Relaxed surfaces of Ta6O (Fddd)

Miller indices refer to the conventional cell with roughly a = 6.5 Å, b = 19.3 Å, c = 7.2 Å. A slab's termination, or an adsorbate's site, needn't be the most stable one. Unless it was free, the lattice is the bulk crystal's, which may come from another functional.

A (010) slab (8 O and 48 Ta atoms), relaxed in r2SCAN:
56
Lattice="6.5386 0 0 0 7.2253 0 0 0 32.5947" pbc="T T F"
O 6.398 0.438 6.705
O 3.126 2.486 6.707
Ta 1.557 3.518 7.334
Ta 4.698 3.524 7.336
Ta 1.429 6.632 7.333
Ta 4.826 6.626 7.334
Ta 3.141 1.369 8.641
Ta 6.382 1.552 8.644
Ta 3.118 5.094 8.882
Ta 6.405 5.057 8.882
Ta 1.508 3.19 10.318
Ta 4.741 3.236 10.326
Ta 4.782 6.912 10.327
Ta 1.476 6.958 10.319
Ta 3.164 1.453 11.911
Ta 6.358 1.47 11.91
Ta 3.089 5.064 11.947
Ta 6.432 5.083 11.946
Ta 1.48 3.017 13.55
O 4.761 1.461 13.554
Ta 4.769 3.511 13.552
O 1.492 5.074 13.553
Ta 4.754 6.636 13.552
Ta 1.502 7.13 13.55
Ta 6.341 1.449 15.154
Ta 3.18 1.47 15.154
Ta 3.074 5.064 15.159
Ta 6.449 5.086 15.159
Ta 1.438 3.254 16.755
Ta 4.813 3.277 16.755
Ta 1.546 6.891 16.76
Ta 4.707 6.87 16.76
Ta 6.384 1.211 18.364
Ta 3.133 1.704 18.362
O 6.395 3.267 18.362
Ta 3.118 4.83 18.362
Ta 6.407 5.324 18.364
O 3.126 6.88 18.36
Ta 1.454 3.258 19.968
Ta 4.798 3.277 19.967
Ta 1.529 6.871 20.004
Ta 4.723 6.888 20.003
Ta 3.105 1.429 21.587
Ta 6.411 1.383 21.596
Ta 3.146 5.105 21.589
Ta 6.379 5.15 21.597
Ta 4.769 3.247 23.033
Ta 1.482 3.284 23.033
Ta 1.504 6.789 23.271
Ta 4.746 6.972 23.274
Ta 3.061 1.715 24.58
Ta 6.458 1.709 24.582
Ta 3.189 4.817 24.578
Ta 6.33 4.823 24.58
O 1.489 0.677 25.21
O 4.761 5.855 25.207

A (130) slab (10 O and 60 Ta atoms), relaxed in r2SCAN:
70
Lattice="7.2253 0 0 0 13.7587 0 0 0 24.1433" pbc="T T F"
O 5.432 6.695 7.257
O 7.212 13.574 7.257
Ta 5.433 4.355 7.515
Ta 7.211 11.235 7.515
Ta 3.648 2.126 7.569
Ta 7.192 2.074 7.576
Ta 1.791 4.302 7.612
Ta 0.273 6.662 7.581
Ta 3.364 6.67 7.577
Ta 1.771 9.005 7.569
Ta 5.453 8.953 7.576
Ta 3.628 11.182 7.612
Ta 2.055 13.549 7.577
Ta 5.146 13.542 7.581
Ta 1.803 2.043 9.723
Ta 6.971 4.34 9.737
Ta 5.418 6.67 9.745
Ta 3.616 8.923 9.723
Ta 5.673 11.219 9.737
Ta 0.001 13.549 9.745
Ta 5.422 2.003 9.775
Ta 3.874 4.345 9.776
O 1.81 4.355 9.816
Ta 1.82 6.591 9.836
Ta 7.222 8.882 9.775
Ta 1.545 11.224 9.776
O 3.609 11.235 9.816
Ta 3.599 13.47 9.836
Ta 1.785 4.323 12.036
Ta 7.199 6.627 12.046
Ta 3.634 11.202 12.036
Ta 5.445 13.506 12.046
Ta 0.246 1.994 12.072
Ta 3.365 1.994 12.072
O 5.418 1.994 12.072
Ta 5.445 4.24 12.098
Ta 3.634 6.544 12.107
O 0.001 8.873 12.072
Ta 2.054 8.873 12.072
Ta 5.173 8.873 12.072
Ta 7.199 11.12 12.098
Ta 1.785 13.423 12.107
Ta 3.599 4.276 14.307
O 3.609 6.512 14.327
Ta 1.82 11.156 14.307
O 1.81 13.391 14.327
Ta 1.803 1.944 14.42
Ta 5.422 1.985 14.368
Ta 0.001 4.197 14.399
Ta 1.545 6.522 14.367
Ta 5.673 6.527 14.407
Ta 3.616 8.824 14.42
Ta 7.222 8.864 14.368
Ta 5.418 11.077 14.399
Ta 3.874 13.402 14.367
Ta 6.971 13.407 14.407
Ta 3.628 6.565 16.531
Ta 1.791 13.444 16.531
Ta 3.648 1.861 16.574
Ta 7.192 1.914 16.567
Ta 2.055 4.197 16.567
Ta 5.146 4.205 16.563
Ta 7.211 6.512 16.629
Ta 1.771 8.741 16.574
Ta 5.453 8.793 16.567
Ta 0.273 11.084 16.563
Ta 3.364 11.076 16.567
Ta 5.433 13.391 16.629
O 7.212 4.172 16.886
O 5.432 11.051 16.886

A (031) slab (10 O and 60 Ta atoms), relaxed in r2SCAN:
70
Lattice="6.5386 0 0 0 14.511 0 0 0 26.9113" pbc="T T F"
O 0.004 0.001 7.724
O 3.285 11.345 7.664
Ta 4.935 6.007 8.438
Ta 1.563 0.829 8.748
Ta 1.608 5.741 8.748
Ta 0.082 8.091 8.706
Ta 1.738 10.535 8.679
Ta 4.829 10.486 8.689
Ta 4.985 0.809 8.754
Ta 3.266 3.306 8.824
Ta 3.217 8.044 8.803
Ta 0 12.778 8.845
Ta 6.505 3.327 8.914
Ta 3.289 13.046 8.864
O 4.877 4.491 9.798
Ta 0.001 10.635 10.857
Ta 1.643 3.338 10.956
Ta 3.301 5.634 10.983
Ta 6.506 5.608 11.023
Ta 1.598 8.027 11.037
Ta 4.948 8.019 11.005
Ta 0.042 0.727 11.115
Ta 3.235 0.699 11.089
Ta 3.276 10.435 11.067
Ta 1.658 12.844 11.113
Ta 4.894 12.86 11.097
Ta 4.888 2.998 11.268
O 6.536 9.143 12.235
O 1.635 1.834 12.33
Ta 3.271 7.973 13.235
Ta 4.907 0.693 13.351
Ta 4.846 5.344 13.412
Ta 1.687 5.363 13.417
Ta 1.599 10.201 13.41
Ta 4.947 10.191 13.425
Ta 0.058 2.931 13.5
Ta 3.217 2.912 13.495
Ta 3.304 12.585 13.501
Ta 6.496 12.595 13.487
Ta 6.535 7.583 13.56
Ta 1.633 0.303 13.676
O 3.269 6.441 14.581
O 4.907 13.643 14.676
Ta 0.016 5.277 15.644
Ta 4.862 7.548 15.797
Ta 1.669 7.576 15.823
Ta 0.01 9.926 15.814
Ta 3.246 9.942 15.798
Ta 1.628 12.351 15.844
Ta 3.306 0.248 15.874
Ta 6.495 0.257 15.906
Ta 1.603 2.642 15.929
Ta 4.936 2.668 15.888
Ta 3.26 4.938 15.955
Ta 4.903 12.151 16.054
O 0.027 3.784 17.113
Ta 4.938 4.949 17.997
Ta 1.615 9.74 18.048
Ta 1.687 0.231 18.109
Ta 1.638 4.969 18.087
Ta 4.904 10.008 18.066
Ta 4.822 0.185 18.205
Ta 3.296 2.535 18.163
Ta 3.341 7.446 18.163
Ta 6.457 7.466 18.157
Ta 0.075 12.301 18.222
Ta 3.166 12.251 18.233
Ta 6.507 2.269 18.473
O 4.9 8.274 19.188
O 1.619 11.441 19.247

A (111) slab (6 O and 36 Ta atoms), relaxed in r2SCAN with the first 16 atoms held:
42
Lattice="4.8723 0 0 -2.1937 9.949 0 0 0 28.5734" pbc="T T F"
O 3.66 1.726 11.719
Ta 0.154 8.252 12.152
Ta 2.536 9.828 12.462
O 1.224 6.405 12.895
Ta 2.136 1.39 13.057
Ta -0.154 3 13.257
Ta 2.282 4.556 13.648
Ta -0.3 6.069 14.232
Ta 2.293 7.682 14.422
Ta -0.088 9.217 14.894
Ta -0.174 0.881 15.084
Ta 2.117 2.394 15.668
Ta -0.319 3.95 16.059
Ta 2.262 5.56 16.26
O 3.175 0.545 16.421
Ta -0.331 7.071 16.854
Ta 0.635 9.502 7.736
Ta 0.303 1.158 7.929
O 1.668 7.723 8.178
Ta 2.665 2.578 8.333
Ta 0.143 4.194 8.699
Ta 2.561 5.766 8.963
Ta 0.173 7.156 9.5
Ta 2.807 8.849 9.572
Ta 2.623 0.476 10.199
Ta 0.313 2.091 10.414
Ta 2.588 3.597 10.945
Ta 0.123 5.127 11.381
Ta 2.708 6.767 11.524
Ta 2.062 8.646 17.162
O 0.714 5.207 17.607
Ta 1.68 0.194 17.758
Ta 4.274 1.81 17.953
Ta 1.855 3.392 18.317
Ta 1.865 6.52 19.019
Ta -0.733 4.942 19.061
Ta -0.469 8.066 19.629
Ta 2.025 9.567 19.816
Ta 1.822 1.213 20.307
Ta 4.263 2.703 20.546
Ta 1.821 4.183 20.811
O 0.366 9.346 20.994

A (031) slab (20 O and 120 Ta atoms), relaxed in r2SCAN with the first 56 atoms held:
140
Lattice="6.5386 0 0 0 29.022 0 0 0 25.8754" pbc="T T F"
O 3.269 6.416 11.219
O 4.904 13.672 11.219
O 3.269 20.927 11.219
O 4.904 28.183 11.219
Ta 0 5.253 12.255
Ta 1.635 12.508 12.255
Ta 0 19.764 12.255
Ta 1.635 27.019 12.255
Ta 3.318 0.237 12.416
Ta 6.49 0.226 12.427
Ta 1.586 2.641 12.423
Ta 4.953 2.653 12.413
Ta 1.684 7.481 12.427
Ta 4.855 7.493 12.416
Ta 0.049 9.897 12.423
Ta 3.22 9.908 12.413
Ta 3.318 14.748 12.416
Ta 6.49 14.737 12.427
Ta 1.586 17.152 12.423
Ta 4.953 17.164 12.413
Ta 1.684 21.992 12.427
Ta 4.855 22.004 12.416
Ta 0.049 24.408 12.423
Ta 3.22 24.419 12.413
Ta 3.269 4.882 12.585
Ta 4.904 12.137 12.585
Ta 3.269 19.393 12.585
Ta 4.904 26.648 12.585
O 0 3.718 13.621
O 1.635 10.974 13.621
O 0 18.229 13.621
O 1.635 25.485 13.621
Ta 3.269 2.554 14.657
Ta 4.904 9.81 14.657
Ta 3.269 17.065 14.657
Ta 4.904 24.321 14.657
Ta 1.586 4.795 14.819
Ta 4.953 4.783 14.829
Ta 3.318 7.199 14.825
Ta 6.49 7.21 14.815
Ta 3.22 12.039 14.829
Ta 0.049 12.05 14.819
Ta 1.684 14.466 14.815
Ta 4.855 14.454 14.825
Ta 1.586 19.306 14.819
Ta 4.953 19.294 14.829
Ta 3.318 21.71 14.825
Ta 6.49 21.721 14.815
Ta 3.22 26.55 14.829
Ta 0.049 26.561 14.819
Ta 1.684 28.977 14.815
Ta 4.855 28.965 14.825
Ta 0 2.183 14.987
Ta 1.635 9.439 14.987
Ta 0 16.694 14.987
Ta 1.635 23.95 14.987
O 1.626 1.309 6.642
O 1.621 15.807 6.622
O 0.011 23.043 6.634
Ta 6.506 10.569 7.434
Ta 0.07 0.549 7.685
Ta 3.182 0.563 7.688
Ta 3.278 5.411 7.729
Ta 6.531 5.4 7.747
Ta 3.287 10.293 7.726
Ta 4.811 12.657 7.7
Ta 0.066 15.053 7.685
Ta 3.185 15.098 7.676
Ta 3.272 19.864 7.726
Ta 1.566 22.302 7.686
Ta 4.986 22.318 7.69
Ta 4.897 27.116 7.722
Ta 1.633 3.087 7.751
Ta 1.603 7.782 7.798
Ta 4.949 7.793 7.808
Ta 1.686 12.613 7.797
Ta 1.628 17.564 7.773
Ta 6.535 19.834 7.814
Ta 6.53 24.816 7.77
Ta 1.638 27.081 7.813
Ta 4.898 2.97 7.898
Ta 4.894 17.46 7.906
Ta 3.291 24.717 7.904
O 0.005 9.036 8.744
Ta 4.907 0.666 9.859
Ta 3.267 7.917 9.874
Ta 4.906 15.175 9.858
Ta 3.265 22.428 9.861
Ta 1.635 0.458 10.045
Ta 0.025 2.905 10.041
Ta 1.678 5.282 10.002
Ta 4.855 5.287 10.021
Ta 1.605 10.178 9.984
Ta 4.931 10.157 10.003
Ta 3.306 12.561 10.041
Ta 6.493 12.554 10.01
Ta 1.673 19.806 10.006
Ta 4.856 19.814 10.021
Ta 1.61 24.675 10.047
Ta 3.317 27.068 10.019
Ta 6.498 27.062 10.003
Ta 3.245 2.887 10.065
Ta 1.634 14.964 10.052
Ta 0.021 17.423 10.051
Ta 3.24 17.395 10.075
Ta 0 22.221 10.052
Ta 4.93 24.649 10.075
Ta 0.001 7.567 10.208
Ta 0.002 0.056 17.039
Ta 4.911 7.075 17.021
Ta 1.622 7.31 17.039
Ta 3.27 14.32 17.021
Ta 0.002 14.566 17.042
Ta 4.902 21.577 17.021
Ta 1.634 21.821 17.038
Ta 3.271 28.834 17.022
Ta 1.717 2.284 17.103
Ta 3.235 4.873 17.107
Ta 6.455 9.544 17.107
Ta 4.943 12.126 17.11
Ta 1.717 16.794 17.103
Ta 3.23 19.378 17.109
Ta 6.456 24.05 17.103
Ta 4.944 26.635 17.109
Ta 4.838 2.357 17.154
Ta 0.065 4.793 17.177
Ta 3.33 9.607 17.156
Ta 1.568 12.05 17.176
Ta 4.839 16.866 17.155
Ta 0.065 19.305 17.176
Ta 3.334 24.122 17.155
Ta 1.57 26.561 17.176
O 3.28 1.587 18.165
O 1.651 5.581 18.188
O 4.889 8.849 18.17
O 6.526 12.836 18.191
O 3.281 16.097 18.164
O 1.646 20.092 18.189
O 4.893 23.351 18.165
O 6.528 27.348 18.189

A (031) slab (20 O and 120 Ta atoms), relaxed in r2SCAN:
140
Lattice="13.0772 0 0 0 14.511 0 0 0 26.9113" pbc="T T F"
O 1.551 1.981 7.613
O 3.26 5.887 7.639
O 9.812 5.945 7.671
O 0.031 9.164 7.721
O 11.433 12.297 8.479
Ta 4.978 0.647 8.556
Ta 1.706 0.218 8.749
Ta 3.159 2.648 8.707
Ta 13.045 2.586 8.679
Ta 6.656 2.764 8.709
Ta 4.842 5.102 8.675
Ta 8.274 5.136 8.711
Ta 11.348 5.113 8.678
Ta 1.701 5.217 8.71
Ta 9.426 12.343 8.662
Ta 0.369 12.371 8.718
Ta 8.109 0.33 8.789
Ta 9.915 2.557 8.79
Ta 13.044 7.416 8.828
Ta 3.327 7.607 8.849
Ta 9.816 7.685 8.838
Ta 1.638 9.867 8.757
Ta 4.881 9.908 8.814
Ta 8.094 9.923 8.817
Ta 11.52 9.96 8.794
Ta 11.458 0.149 8.873
Ta 3.345 12.313 8.858
Ta 6.462 12.309 8.879
Ta 6.505 7.547 8.97
O 4.897 13.6 9.847
Ta 6.532 5.247 10.861
Ta 13.056 5.218 10.862
Ta 3.335 0.218 11.016
Ta 6.497 0.212 11.032
Ta 9.816 0.206 11.028
Ta 1.582 2.609 11.025
Ta 4.957 2.633 10.983
Ta 8.174 2.629 11.004
Ta 11.484 2.581 11.034
Ta 3.26 5.016 11.035
Ta 11.441 12.257 11.04
Ta 1.705 12.451 10.979
Ta 8.121 12.464 10.972
Ta 0.01 0.158 11.065
Ta 9.82 5.034 11.066
Ta 1.648 7.426 11.1
Ta 4.882 7.463 11.147
Ta 8.198 7.463 11.141
Ta 11.42 7.476 11.078
Ta 3.235 9.797 11.128
Ta 6.575 9.826 11.137
Ta 0.036 9.876 11.086
Ta 9.761 9.861 11.058
Ta 4.898 12.105 11.305
O 6.54 3.746 12.212
O 13.069 3.715 12.235
O 1.621 10.932 12.328
O 8.182 10.948 12.329
Ta 3.265 2.563 13.223
Ta 9.808 2.597 13.251
Ta 11.438 9.815 13.313
Ta 1.59 4.79 13.404
Ta 4.937 4.796 13.402
Ta 8.138 4.822 13.403
Ta 11.489 4.799 13.422
Ta 4.903 9.803 13.379
Ta 0.02 12.053 13.448
Ta 9.788 12.05 13.428
Ta 4.837 14.461 13.42
Ta 8.246 14.482 13.416
Ta 6.539 2.19 13.533
Ta 3.305 7.171 13.508
Ta 6.506 7.197 13.509
Ta 9.852 7.203 13.507
Ta 13.031 7.194 13.489
Ta 3.196 12.022 13.495
Ta 6.606 12.044 13.492
Ta 1.654 14.454 13.483
Ta 11.422 14.451 13.463
Ta 0.004 2.179 13.598
Ta 1.635 9.396 13.66
Ta 8.177 9.43 13.689
O 3.261 1.045 14.583
O 9.821 1.061 14.583
O 4.903 8.248 14.699
O 11.45 8.279 14.676
Ta 6.544 14.4 15.606
Ta 11.406 2.118 15.825
Ta 4.868 2.168 15.774
Ta 8.207 2.196 15.784
Ta 0.023 4.518 15.833
Ta 3.245 4.53 15.77
Ta 6.56 4.531 15.764
Ta 9.795 4.567 15.811
Ta 1.622 6.96 15.846
Ta 11.433 11.836 15.846
Ta 1.682 2.132 15.853
Ta 8.182 6.977 15.876
Ta 3.269 9.364 15.908
Ta 6.486 9.36 15.928
Ta 9.861 9.384 15.886
Ta 13.036 9.412 15.877
Ta 1.627 11.787 15.883
Ta 4.946 11.781 15.879
Ta 8.108 11.776 15.895
Ta 3.322 14.04 15.94
Ta 9.737 14.053 15.933
Ta 0.001 14.247 15.872
Ta 4.91 6.746 16.05
Ta 11.463 6.776 16.05
O 6.546 12.904 17.065
Ta 4.938 4.446 17.941
Ta 13.062 11.845 18.038
Ta 4.981 14.195 18.033
Ta 13 2.033 18.118
Ta 3.349 2.07 18.095
Ta 6.561 2.086 18.097
Ta 1.626 4.309 18.073
Ta 8.116 4.386 18.062
Ta 11.476 4.577 18.084
Ta 1.528 9.437 18.121
Ta 3.334 11.663 18.122
Ta 8.097 14.191 18.054
Ta 9.804 2.127 18.155
Ta 9.741 6.776 18.201
Ta 0.094 6.881 18.234
Ta 3.169 6.858 18.2
Ta 6.6 6.892 18.237
Ta 4.786 9.229 18.202
Ta 8.284 9.346 18.204
Ta 11.475 9.407 18.232
Ta 9.736 11.776 18.162
Ta 11.073 14.133 18.193
Ta 2.017 14.162 18.249
Ta 6.465 11.346 18.355
O 0.01 14.207 18.432
O 11.412 2.829 19.19
O 1.63 6.049 19.24
O 8.182 6.106 19.272
O 9.891 10.013 19.298
